Relaxed structures: Al0.1875Ga0.8125N/In0.125Al0.3125Ga0.5625N on Al0.1875Ga0.8125N(0001)

Each layer is strained to the substrate's lattice, and an alloy is one quasirandom cell.

Bulk In0.125Al0.3125Ga0.5625N, strained in its (0001) plane (In0.125Al0.3125Ga0.5625N), relaxed in r2SCAN+rVV10:
{"group": "Cm", "cell": {"a": 10.971, "b": 6.334, "c": 10.445, "beta": 90.0}, "sites": [["Al", "2a", 0.1658, 0.5, 0.8769], ["Al", "2a", 0.334, 0.5, 0.1258], ["Al", "2a", 0.3354, 0, 0.6214], ["Al", "4b", 0.0839, 0.2537, 0.6222], ["Ga", "2a", 0.1652, 0, 0.3817], ["Ga", "2a", 0.1674, 0.5, 0.3749], ["Ga", "2a", 0.3324, 0.5, 0.6265], ["Ga", "4b", 0.082, 0.2511, 0.1285], ["Ga", "4b", 0.4176, 0.2528, 0.3783], ["Ga", "4b", 0.4179, 0.252, 0.8707], ["In", "2a", 0.1628, 0, 0.8664], ["In", "2a", 0.3339, 0, 0.1259], ["N", "2a", 0.1561, 0, 0.1952], ["N", "2a", 0.1629, 0.5, 0.6918], ["N", "2a", 0.1669, 0, 0.6636], ["N", "2a", 0.1711, 0.5, 0.1875], ["N", "2a", 0.3299, 0.5, 0.9394], ["N", "2a", 0.3323, 0.5, 0.441], ["N", "2a", 0.3348, 0, 0.4393], ["N", "2a", 0.3422, 0, 0.9255], ["N", "4b", 0.0799, 0.2694, 0.9418], ["N", "4b", 0.0836, 0.2541, 0.4419], ["N", "4b", 0.419, 0.2714, 0.193], ["N", "4b", 0.4197, 0.2457, 0.682]]}

A superlattice of the two layers (15 Al, 30 Ga, 3 In and 48 N atoms), relaxed in r2SCAN:
96
Lattice="6.334 0 0 -3.167 5.4854 0 0 0 31.1067" pbc="T T T"
N 4.728 0.943 0.645
N -0.013 3.634 0.632
N 1.591 0.937 0.65
N 3.165 3.616 0.655
Al -0.008 1.824 1.221
Al 3.161 1.821 1.268
Ga -1.59 4.569 1.291
Ga 1.575 4.569 1.276
N -0.006 1.826 3.125
N 3.16 1.867 3.167
N -1.624 4.548 3.235
N 1.612 4.548 3.226
Ga 1.574 0.922 3.818
Ga 4.747 0.92 3.815
Ga -0.005 3.643 3.828
Al 3.16 3.646 3.829
N 3.162 3.651 5.728
N 1.577 0.915 5.772
N 4.747 0.915 5.77
N -0.004 3.65 5.782
Ga -0.005 1.823 6.424
Ga 3.163 1.829 6.411
Ga -1.594 4.567 6.409
Ga 1.585 4.568 6.41
N -0.003 1.824 8.376
N 3.165 1.824 8.365
N -1.587 4.572 8.37
N 1.582 4.573 8.371
Ga 1.583 0.915 9.026
Ga 4.747 0.915 9.029
Ga -0.002 3.654 9.015
Ga 3.165 3.652 9.01
N 1.584 0.953 10.995
N 4.749 0.952 11
N -0.001 3.617 10.974
N 3.166 3.613 10.956
Al 0.001 1.827 11.591
Al 3.165 1.833 11.589
Ga -1.591 4.566 11.591
Ga 1.59 4.563 11.593
N 0.003 1.83 13.492
N 3.166 1.881 13.488
N -1.626 4.547 13.538
N 1.627 4.545 13.546
Ga 1.6 0.911 14.141
Ga 4.736 0.914 14.126
Ga -0.002 3.67 14.152
Al 3.171 3.652 14.176
N 1.674 0.826 16.082
N 4.658 0.865 16.056
N 3.205 3.675 16.104
N -0.033 3.777 16.089
In 0.003 1.827 16.813
Ga 3.168 1.822 16.767
Al -1.574 4.577 16.75
Ga 1.579 4.577 16.76
N 3.172 1.786 18.748
N -1.542 4.597 18.673
N 1.55 4.599 18.744
N 0.001 1.83 18.94
Ga 3.18 3.666 19.328
Al 1.6 0.899 19.376
Al 4.742 0.909 19.402
Al -0.005 3.68 19.373
N 1.602 0.899 21.265
N 4.745 0.911 21.303
N -0.004 3.681 21.263
N 3.182 3.666 21.274
Ga 0.023 1.842 21.902
Ga 3.157 1.845 21.935
Ga 1.592 4.554 21.935
Ga -1.582 4.572 21.962
N 0.106 1.89 23.856
N 3.083 1.936 23.877
N 1.634 4.443 23.877
N -1.62 4.549 23.93
Ga 1.604 0.917 24.551
In 4.75 0.913 24.579
Ga 0.013 3.673 24.553
Al 3.166 3.656 24.577
N 1.68 0.825 26.507
N 3.203 3.677 26.533
N -0.028 3.784 26.512
N 4.67 0.866 26.678
Ga 3.151 1.833 27.249
Al -1.573 4.577 27.193
In 0.041 1.85 27.294
Ga 1.581 4.555 27.253
N -1.55 4.593 29.139
N 3.149 1.786 29.221
N 1.54 4.578 29.23
N -0.003 1.824 29.416
Ga 3.17 3.656 29.815
Al 1.589 0.897 29.863
Al 4.727 0.905 29.854
Al -0.015 3.669 29.854

A superlattice of the two layers (12 Al, 34 Ga, 2 In and 48 N atoms), relaxed in r2SCAN:
96
Lattice="6.334 0 0 -3.167 5.4854 0 0 0 31.1067" pbc="T T T"
N -0.007 1.826 0.593
N 3.16 1.866 0.632
N -1.625 4.547 0.643
N 1.611 4.547 0.633
Ga 1.575 0.913 1.253
Ga 4.745 0.912 1.25
Ga -0.005 3.651 1.256
Al 3.159 3.653 1.255
N 1.577 0.913 3.206
N 4.747 0.912 3.204
N -0.005 3.653 3.21
N 3.161 3.655 3.154
Ga 3.162 1.832 3.84
Ga -1.595 4.567 3.843
Ga 1.584 4.567 3.844
Ga -0.005 1.825 3.854
N -0.003 1.825 5.808
N 3.164 1.827 5.795
N -1.589 4.572 5.804
N 1.582 4.572 5.805
Ga -0.003 3.656 6.448
Ga 3.164 3.653 6.449
Ga 1.583 0.916 6.459
Ga 4.745 0.916 6.46
N 1.586 0.952 8.427
N 4.747 0.952 8.428
N -0.001 3.618 8.406
N 3.166 3.614 8.4
Al -0.001 1.826 9.014
Al 3.166 1.829 9.028
Ga -1.587 4.569 9.032
Ga 1.585 4.569 9.031
N 0.001 1.828 10.904
N 3.168 1.87 10.929
N -1.618 4.55 10.987
N 1.62 4.55 10.986
Ga 1.584 0.922 11.582
Ga 4.752 0.921 11.581
Ga 0.002 3.648 11.592
Al 3.168 3.649 11.592
N 1.584 0.92 13.535
N 4.756 0.919 13.535
N 0.004 3.651 13.542
N 3.169 3.653 13.494
Ga 0.002 1.827 14.198
Ga 3.171 1.831 14.182
Ga -1.584 4.571 14.168
Ga 1.59 4.572 14.176
N 3.173 1.789 16.141
N -1.544 4.594 16.125
N 1.554 4.595 16.137
N 0.003 1.829 16.169
Al 1.588 0.912 16.731
Al 4.755 0.916 16.746
Al 0.001 3.662 16.729
Ga 3.176 3.662 16.729
N 1.592 0.907 18.623
N -0.001 3.667 18.621
N 4.754 0.916 18.653
N 3.179 3.664 18.662
Ga 0.021 1.841 19.282
Ga 3.157 1.84 19.297
Ga -1.578 4.574 19.316
Ga 1.588 4.557 19.297
N 0.103 1.888 21.228
N 3.082 1.932 21.239
N 1.631 4.446 21.239
N -1.619 4.55 21.287
Ga 1.604 0.915 21.916
Ga 0.011 3.675 21.917
Al 3.165 3.656 21.934
In 4.747 0.912 21.952
N 1.679 0.825 23.873
N 3.202 3.677 23.892
N -0.029 3.784 23.873
N 4.669 0.867 24.049
Ga 3.149 1.836 24.616
Al -1.575 4.577 24.556
Ga 1.58 4.553 24.616
In 0.041 1.852 24.662
N -1.552 4.59 26.5
N 3.147 1.789 26.592
N 1.538 4.574 26.592
N -0.004 1.826 26.783
Al 1.586 0.893 27.223
Al 4.726 0.901 27.214
Al -0.017 3.671 27.223
Ga 3.168 3.658 27.184
N 1.587 0.895 29.113
N 4.727 0.901 29.107
N -0.015 3.67 29.112
N 3.163 3.655 29.134
Ga -0.01 1.823 29.738
Ga 3.158 1.823 29.781
Ga -1.592 4.566 29.798
Ga 1.573 4.567 29.781
